Relaxed structures from a DFT study of interstitial Co at the 30° Shockley partial in Si (Fd-3m)

They can include metastable forms and reference structures, such as a clean host or a free molecule. Learned potentials proposed many of the starting structures, and made any amorphous part.

The defect in the perfect supercell (CoSi576, charge +1, net moment 2 μB), relaxed in r2SCAN:
577
Lattice="20.0042 -18.8602 0 20.0042 18.8602 0 0 0 15.3993" pbc="T T T"
Si 20 -16.503 0.002
Si 22.223 -15.72 0.003
Si 15.556 -13.359 0
Si 22.209 -13.362 0.006
Si 17.778 -12.573 0.001
Si 24.427 -12.567 0.026
Si 11.113 -10.216 0
Si 17.779 -10.216 0
Si 24.424 -10.211 0.011
Si 13.335 -9.43 0
Si 20.001 -9.429 0.001
Si 26.641 -9.419 0.013
Si 13.336 -7.073 0
Si 20.001 -7.072 0.001
Si 26.66 -7.061 0.004
Si 8.891 -6.288 0
Si 15.558 -6.287 0.001
Si 22.223 -6.284 0.002
Si 28.882 -6.279 0.02
Si 8.891 -3.93 0
Si 15.559 -3.93 0
Si 22.225 -3.927 0.001
Si 28.893 -3.921 0.003
Si 35.567 -3.921 0
Si 4.448 -3.143 0
Si 11.114 -3.146 0
Si 17.781 -3.144 0
Si 24.447 -3.141 0
Si 31.117 -3.142 0.001
Si 4.445 -0.785 0.001
Si 11.115 -0.788 -0.001
Si 17.783 -0.787 0
Si 24.45 -0.784 0
Si 31.117 -0.784 0
Si 37.786 -0.783 0
Si 0 0 0.001
Si 6.671 -0.002 0.001
Si 13.338 -0.004 0.001
Si 20.005 0 0
Si 26.672 0.002 0.001
Si 33.34 0.001 0
Si 6.667 2.359 0.003
Si 13.343 2.354 0.002
Si 20.007 2.357 -0.001
Si 26.673 2.359 0
Si 33.339 2.358 0
Si 15.564 3.14 -0.001
Si 22.229 3.144 0
Si 28.895 3.144 0
Si 35.562 3.144 0.001
Si 8.838 5.466 0.026
Si 15.564 5.497 0
Si 22.229 5.501 -0.001
Si 28.895 5.501 0
Si 11.211 6.286 0.018
Si 17.786 6.287 0
Si 24.451 6.287 0
Si 31.117 6.287 0
Si 17.787 8.644 -0.001
Si 24.451 8.644 0
Si 20.009 9.431 -0.001
Si 26.674 9.43 0
Si 20.006 11.789 -0.001
Si 26.673 11.787 0
Si 15.571 12.584 -0.001
Si 22.229 12.574 0
Si 22.228 14.932 0
Si 17.786 15.721 0
Si 11.198 8.687 0.069
Si 18.89 -15.717 1.927
Si 18.884 -13.36 1.928
Si 25.54 -13.366 1.942
Si 14.446 -12.573 1.926
Si 21.105 -12.573 1.932
Si 14.446 -10.216 1.925
Si 21.105 -10.216 1.93
Si 27.784 -10.218 1.921
Si 10.003 -9.43 1.925
Si 16.668 -9.43 1.926
Si 23.323 -9.425 1.937
Si 10.002 -7.073 1.925
Si 16.669 -7.073 1.926
Si 23.331 -7.068 1.929
Si 30.007 -7.059 1.937
Si 12.225 -6.288 1.925
Si 18.891 -6.286 1.926
Si 25.552 -6.281 1.931
Si 32.233 -6.283 1.927
Si 5.557 -3.931 1.925
Si 12.226 -3.931 1.925
Si 18.892 -3.929 1.925
Si 25.558 -3.924 1.926
Si 32.23 -3.925 1.925
Si 7.779 -3.147 1.925
Si 14.448 -3.145 1.925
Si 21.114 -3.142 1.926
Si 27.781 -3.139 1.929
Si 34.453 -3.141 1.925
Si 1.11 -0.787 1.926
Si 7.778 -0.79 1.927
Si 14.45 -0.788 1.926
Si 21.116 -0.785 1.925
Si 27.783 -0.782 1.926
Si 34.451 -0.784 1.925
Si 3.333 -0.003 1.926
Si 10.001 -0.007 1.924
Si 16.672 -0.002 1.925
Si 23.338 0.001 1.925
Si 30.006 0.001 1.925
Si 36.674 0.001 1.926
Si 3.33 2.354 1.926
Si 10.005 2.352 1.929
Si 16.674 2.355 1.925
Si 23.339 2.358 1.924
Si 30.006 2.359 1.925
Si 36.672 2.358 1.926
Si 5.554 3.138 1.93
Si 12.229 3.126 1.931
Si 18.896 3.143 1.924
Si 25.561 3.144 1.925
Si 32.228 3.144 1.925
Si 18.897 5.5 1.925
Si 25.562 5.501 1.925
Si 32.228 5.501 1.925
Si 14.447 6.286 1.921
Si 21.119 6.287 1.924
Si 27.784 6.287 1.925
Si 14.457 8.644 1.927
Si 21.119 8.644 1.924
Si 27.785 8.644 1.925
Si 16.68 9.432 1.925
Si 23.341 9.43 1.924
Si 16.673 11.79 1.926
Si 23.339 11.787 1.925
Si 18.896 12.575 1.925
Si 25.562 12.572 1.925
Si 18.893 14.932 1.925
Si 21.117 15.716 1.925
Si 30.009 -9.414 1.954
Si 12.223 5.481 1.971
Si 7.756 6.282 1.951
Si 11.114 -10.216 3.85
Si 26.67 -9.426 3.849
Si 13.336 -7.073 3.85
Si 8.891 -6.288 3.85
Si 35.564 -3.927 3.85
Si 11.114 -3.146 3.849
Si 11.115 -0.789 3.85
Si 17.783 -0.787 3.85
Si 31.118 -0.783 3.85
Si 20.005 0 3.85
Si 20.006 2.357 3.849
Si 26.673 2.359 3.85
Si 15.562 3.141 3.849
Si 22.228 3.144 3.849
Si 28.895 3.144 3.85
Si 15.56 5.499 3.849
Si 22.229 5.501 3.849
Si 28.895 5.501 3.85
Si 17.784 6.287 3.847
Si 24.451 6.287 3.85
Si 31.117 6.287 3.85
Si 24.451 8.644 3.849
Si 13.341 9.435 3.848
Si 20.01 9.431 3.849
Si 26.674 9.43 3.85
Si 20.006 11.788 3.85
Si 26.673 11.787 3.85
Si 22.229 12.573 3.85
Si 17.783 15.718 3.85
Si 20.002 -16.504 3.851
Si 22.224 -15.718 3.852
Si 15.555 -13.359 3.851
Si 22.217 -13.361 3.855
Si 17.776 -12.573 3.853
Si 24.437 -12.572 3.864
Si 17.777 -10.216 3.852
Si 24.447 -10.215 3.853
Si 13.336 -9.43 3.85
Si 19.997 -9.428 3.854
Si 20 -7.071 3.852
Si 26.671 -7.069 3.85
Si 15.558 -6.287 3.85
Si 22.222 -6.283 3.854
Si 28.892 -6.278 3.86
Si 8.891 -3.931 3.85
Si 15.559 -3.93 3.85
Si 22.225 -3.927 3.851
Si 28.895 -3.922 3.853
Si 4.446 -3.145 3.85
Si 17.781 -3.144 3.85
Si 24.447 -3.14 3.851
Si 31.118 -3.14 3.85
Si 4.444 -0.788 3.851
Si 24.45 -0.783 3.85
Si 37.785 -0.785 3.85
Si -0.001 -0.001 3.85
Si 6.667 -0.004 3.852
Si 13.338 -0.007 3.852
Si 26.672 0.002 3.851
Si 33.34 0.002 3.85
Si 13.343 2.349 3.856
Si 6.665 2.353 3.854
Si 33.339 2.359 3.85
Si 8.887 3.137 3.851
Si 35.561 3.144 3.851
Si 8.886 5.493 3.863
Si 11.101 6.293 3.872
Si 11.118 8.649 3.868
Si 17.788 8.644 3.85
Si 13.34 11.791 3.851
Si 15.562 12.576 3.85
Si 22.227 14.931 3.85
Si 18.891 -15.717 5.776
Si 18.887 -13.36 5.777
Si 25.554 -13.362 5.783
Si 14.445 -12.573 5.776
Si 21.109 -12.573 5.779
Si 14.446 -10.216 5.776
Si 21.113 -10.216 5.776
Si 27.784 -10.216 5.771
Si 10.002 -9.43 5.775
Si 16.668 -9.43 5.777
Si 23.335 -9.427 5.778
Si 30.005 -9.424 5.784
Si 10.002 -7.073 5.775
Si 16.668 -7.073 5.776
Si 23.336 -7.07 5.777
Si 30.008 -7.067 5.78
Si 12.224 -6.288 5.774
Si 18.89 -6.286 5.776
Si 25.558 -6.284 5.775
Si 32.23 -6.283 5.775
Si 5.557 -3.931 5.775
Si 12.226 -3.931 5.774
Si 18.892 -3.929 5.775
Si 25.56 -3.926 5.775
Si 32.23 -3.926 5.775
Si 7.779 -3.146 5.775
Si 14.448 -3.146 5.776
Si 21.114 -3.142 5.776
Si 27.782 -3.139 5.777
Si 34.453 -3.141 5.775
Si 1.11 -0.787 5.775
Si 7.779 -0.789 5.776
Si 14.45 -0.789 5.776
Si 21.116 -0.785 5.775
Si 27.783 -0.782 5.776
Si 34.452 -0.784 5.775
Si 3.333 -0.002 5.776
Si 10.002 -0.005 5.774
Si 16.671 -0.001 5.774
Si 23.338 0.002 5.774
Si 30.006 0.002 5.775
Si 36.674 0.001 5.775
Si 3.331 2.355 5.776
Si 10.004 2.351 5.773
Si 16.674 2.356 5.774
Si 23.34 2.359 5.774
Si 30.006 2.359 5.775
Si 36.673 2.358 5.775
Si 5.553 3.141 5.778
Si 12.226 3.14 5.775
Si 18.895 3.143 5.774
Si 25.562 3.144 5.775
Si 32.228 3.144 5.775
Si 12.229 5.497 5.784
Si 18.894 5.5 5.773
Si 25.563 5.501 5.774
Si 32.227 5.502 5.775
Si 7.77 6.287 5.778
Si 14.45 6.287 5.773
Si 21.117 6.287 5.773
Si 27.785 6.287 5.774
Si 14.454 8.644 5.769
Si 21.12 8.644 5.774
Si 27.785 8.644 5.774
Si 16.676 9.432 5.773
Si 23.341 9.43 5.774
Si 16.673 11.789 5.774
Si 23.339 11.787 5.775
Si 18.896 12.575 5.774
Si 25.562 12.573 5.775
Si 18.894 14.932 5.775
Si 21.116 15.717 5.775
Si 20.001 -16.503 7.7
Si 22.224 -15.718 7.7
Si 15.555 -13.359 7.7
Si 22.221 -13.361 7.702
Si 17.777 -12.573 7.701
Si 24.443 -12.573 7.705
Si 11.113 -10.216 7.7
Si 17.781 -10.216 7.701
Si 24.447 -10.216 7.702
Si 13.335 -9.43 7.7
Si 20.003 -9.429 7.701
Si 26.668 -9.426 7.691
Si 13.335 -7.073 7.7
Si 20.002 -7.072 7.701
Si 26.672 -7.069 7.699
Si 8.891 -6.288 7.7
Si 15.557 -6.288 7.701
Si 22.224 -6.285 7.701
Si 28.893 -6.28 7.702
Si 8.891 -3.931 7.7
Si 15.559 -3.931 7.7
Si 22.226 -3.928 7.7
Si 28.895 -3.924 7.701
Si 35.565 -3.927 7.699
Si 4.446 -3.145 7.7
Si 11.114 -3.147 7.699
Si 17.781 -3.144 7.7
Si 24.447 -3.14 7.698
Si 31.118 -3.14 7.699
Si 4.444 -0.788 7.7
Si 11.115 -0.79 7.698
Si 17.783 -0.787 7.699
Si 24.449 -0.783 7.699
Si 31.118 -0.783 7.7
Si 37.785 -0.785 7.7
Si -0.001 0 7.7
Si 6.667 -0.003 7.7
Si 13.337 -0.003 7.7
Si 20.005 0 7.699
Si 26.672 0.002 7.7
Si 33.341 0.002 7.7
Si 6.667 2.354 7.7
Si 13.339 2.355 7.699
Si 20.007 2.357 7.698
Si 26.673 2.359 7.7
Si 33.34 2.359 7.7
Si 8.889 3.138 7.694
Si 15.561 3.142 7.698
Si 22.229 3.144 7.699
Si 28.895 3.144 7.7
Si 35.562 3.144 7.7
Si 8.893 5.495 7.691
Si 15.562 5.499 7.697
Si 22.23 5.501 7.697
Si 28.895 5.502 7.7
Si 11.113 6.287 7.704
Si 17.785 6.287 7.698
Si 24.452 6.287 7.699
Si 31.117 6.287 7.7
Si 11.123 8.644 7.697
Si 17.788 8.644 7.696
Si 24.452 8.644 7.699
Si 13.343 9.433 7.692
Si 20.009 9.431 7.698
Si 26.674 9.43 7.699
Si 13.34 11.79 7.697
Si 20.006 11.788 7.699
Si 26.673 11.787 7.7
Si 15.562 12.576 7.698
Si 22.229 12.574 7.699
Si 22.227 14.931 7.7
Si 17.783 15.718 7.699
Si 18.891 -15.717 9.625
Si 18.887 -13.36 9.626
Si 25.556 -13.364 9.627
Si 14.445 -12.573 9.625
Si 21.109 -12.573 9.624
Si 14.446 -10.216 9.625
Si 21.114 -10.216 9.627
Si 27.796 -10.222 9.602
Si 10.002 -9.43 9.625
Si 16.669 -9.43 9.625
Si 23.337 -9.427 9.626
Si 10.002 -7.073 9.625
Si 16.669 -7.073 9.625
Si 23.335 -7.07 9.626
Si 30.01 -7.066 9.624
Si 12.224 -6.288 9.625
Si 18.891 -6.286 9.625
Si 25.555 -6.278 9.619
Si 32.232 -6.282 9.621
Si 5.557 -3.931 9.624
Si 12.226 -3.931 9.624
Si 18.892 -3.929 9.625
Si 25.559 -3.922 9.623
Si 32.23 -3.925 9.623
Si 7.78 -3.146 9.625
Si 14.448 -3.145 9.624
Si 21.114 -3.142 9.625
Si 27.782 -3.14 9.625
Si 34.453 -3.141 9.623
Si 1.11 -0.787 9.625
Si 7.779 -0.788 9.624
Si 14.45 -0.788 9.623
Si 21.116 -0.785 9.624
Si 27.784 -0.783 9.626
Si 34.452 -0.784 9.624
Si 3.333 -0.002 9.625
Si 10.003 -0.007 9.621
Si 16.672 -0.002 9.623
Si 23.338 0.001 9.624
Si 30.006 0.002 9.624
Si 36.674 0.001 9.624
Si 10.005 2.35 9.615
Si 3.331 2.355 9.624
Si 16.675 2.355 9.62
Si 23.339 2.358 9.624
Si 30.006 2.359 9.625
Si 36.672 2.358 9.625
Si 5.553 3.14 9.623
Si 12.226 3.14 9.624
Si 18.897 3.143 9.623
Si 25.561 3.144 9.625
Si 32.229 3.144 9.625
Si 12.228 5.497 9.626
Si 18.9 5.5 9.62
Si 25.561 5.501 9.624
Si 32.227 5.501 9.625
Si 7.774 6.282 9.607
Si 14.451 6.286 9.621
Si 21.121 6.287 9.622
Si 27.784 6.287 9.625
Si 14.46 8.643 9.611
Si 21.121 8.644 9.622
Si 27.784 8.644 9.625
Si 10.007 9.439 9.612
Si 16.68 9.432 9.62
Si 23.342 9.431 9.623
Si 16.673 11.789 9.623
Si 23.34 11.788 9.624
Si 18.895 12.575 9.624
Si 25.562 12.573 9.624
Si 18.894 14.932 9.624
Si 21.117 15.717 9.624
Si 22.224 -15.718 11.549
Si 22.216 -13.361 11.55
Si 24.44 -12.573 11.548
Si 11.113 -10.216 11.55
Si 13.335 -9.43 11.55
Si 26.675 -9.41 11.504
Si 13.336 -7.073 11.55
Si 26.669 -7.055 11.544
Si 8.891 -6.287 11.55
Si 22.223 -6.284 11.55
Si 28.893 -6.28 11.545
Si 8.891 -3.93 11.549
Si 15.559 -3.93 11.55
Si 22.225 -3.927 11.55
Si 35.564 -3.926 11.548
Si 4.446 -3.145 11.549
Si 11.114 -3.147 11.549
Si 17.781 -3.144 11.549
Si 24.447 -3.141 11.549
Si 31.119 -3.139 11.547
Si 4.444 -0.788 11.549
Si 11.116 -0.79 11.546
Si 17.783 -0.787 11.549
Si 24.45 -0.783 11.549
Si 31.118 -0.782 11.549
Si 37.785 -0.785 11.549
Si -0.001 -0.001 11.549
Si 6.667 -0.003 11.549
Si 13.339 -0.005 11.549
Si 20.005 0 11.549
Si 26.672 0.002 11.55
Si 33.341 0.002 11.549
Si 6.664 2.354 11.548
Si 13.345 2.352 11.544
Si 20.006 2.357 11.548
Si 26.673 2.359 11.55
Si 33.34 2.359 11.55
Si 8.89 3.13 11.538
Si 15.567 3.14 11.545
Si 22.228 3.144 11.549
Si 28.895 3.144 11.55
Si 35.562 3.144 11.55
Si 8.889 5.486 11.521
Si 15.574 5.496 11.538
Si 22.229 5.501 11.549
Si 28.895 5.502 11.549
Si 17.793 6.287 11.545
Si 24.451 6.287 11.549
Si 31.117 6.287 11.55
Si 11.137 8.649 11.524
Si 17.792 8.644 11.543
Si 24.451 8.644 11.549
Si 13.357 9.438 11.533
Si 20.013 9.432 11.547
Si 26.674 9.43 11.549
Si 13.338 11.793 11.545
Si 20.007 11.789 11.548
Si 26.673 11.787 11.549
Si 15.563 12.578 11.548
Si 22.23 12.574 11.549
Si 22.228 14.931 11.549
Si 17.783 15.718 11.549
Si 20.001 -16.503 11.55
Si 15.556 -13.359 11.55
Si 17.778 -12.573 11.55
Si 17.779 -10.216 11.55
Si 24.45 -10.215 11.553
Si 20.001 -9.429 11.55
Si 20.001 -7.072 11.55
Si 15.558 -6.287 11.55
Si 28.896 -3.922 11.551
Si 11.114 6.289 11.553
Si 7.695 6.245 13.406
Si 14.47 8.638 13.448
Si 10.055 9.465 13.449
Si 18.891 -15.717 13.475
Si 18.887 -13.36 13.475
Si 25.493 -13.384 13.497
Si 14.445 -12.573 13.475
Si 21.11 -12.573 13.476
Si 14.446 -10.216 13.475
Si 21.111 -10.216 13.474
Si 27.686 -10.215 13.457
Si 10.002 -9.43 13.475
Si 16.668 -9.43 13.475
Si 23.334 -9.426 13.475
Si 10.002 -7.073 13.474
Si 16.669 -7.073 13.475
Si 23.333 -7.069 13.476
Si 29.988 -7.049 13.491
Si 12.225 -6.288 13.475
Si 18.891 -6.286 13.475
Si 25.555 -6.283 13.473
Si 32.23 -6.287 13.472
Si 5.557 -3.93 13.474
Si 12.226 -3.93 13.474
Si 18.892 -3.929 13.475
Si 25.559 -3.925 13.474
Si 32.226 -3.927 13.473
Si 7.78 -3.145 13.475
Si 14.448 -3.145 13.475
Si 21.114 -3.142 13.475
Si 27.782 -3.141 13.475
Si 34.452 -3.144 13.474
Si 1.107 -0.789 13.475
Si 7.78 -0.787 13.474
Si 14.45 -0.788 13.474
Si 21.116 -0.785 13.474
Si 27.784 -0.783 13.475
Si 34.45 -0.785 13.474
Si 3.33 -0.008 13.475
Si 10.004 -0.008 13.472
Si 16.672 -0.002 13.474
Si 23.338 0.001 13.474
Si 30.006 0.001 13.474
Si 36.674 -0.001 13.474
Si 3.322 2.347 13.476
Si 10.015 2.35 13.454
Si 16.675 2.355 13.472
Si 23.339 2.358 13.474
Si 30.006 2.359 13.475
Si 36.672 2.357 13.475
Si 5.546 3.125 13.477
Si 12.237 3.133 13.471
Si 18.896 3.143 13.474
Si 25.561 3.144 13.474
Si 32.228 3.144 13.475
Si 12.256 5.49 13.461
Si 18.896 5.5 13.473
Si 25.562 5.502 13.474
Si 32.227 5.501 13.475
Si 14.473 6.282 13.464
Si 21.119 6.287 13.474
Si 27.784 6.287 13.474
Si 21.119 8.644 13.473
Si 27.784 8.644 13.474
Si 16.688 9.433 13.468
Si 23.341 9.431 13.474
Si 16.674 11.791 13.472
Si 23.339 11.788 13.474
Si 18.897 12.575 13.473
Si 25.562 12.573 13.474
Si 18.893 14.931 13.474
Si 21.116 15.715 13.474
Co 9.447 7.465 14.437
Si 8.909 3.12 15.383
Si 13.405 9.455 15.377
Si 13.347 11.807 15.397
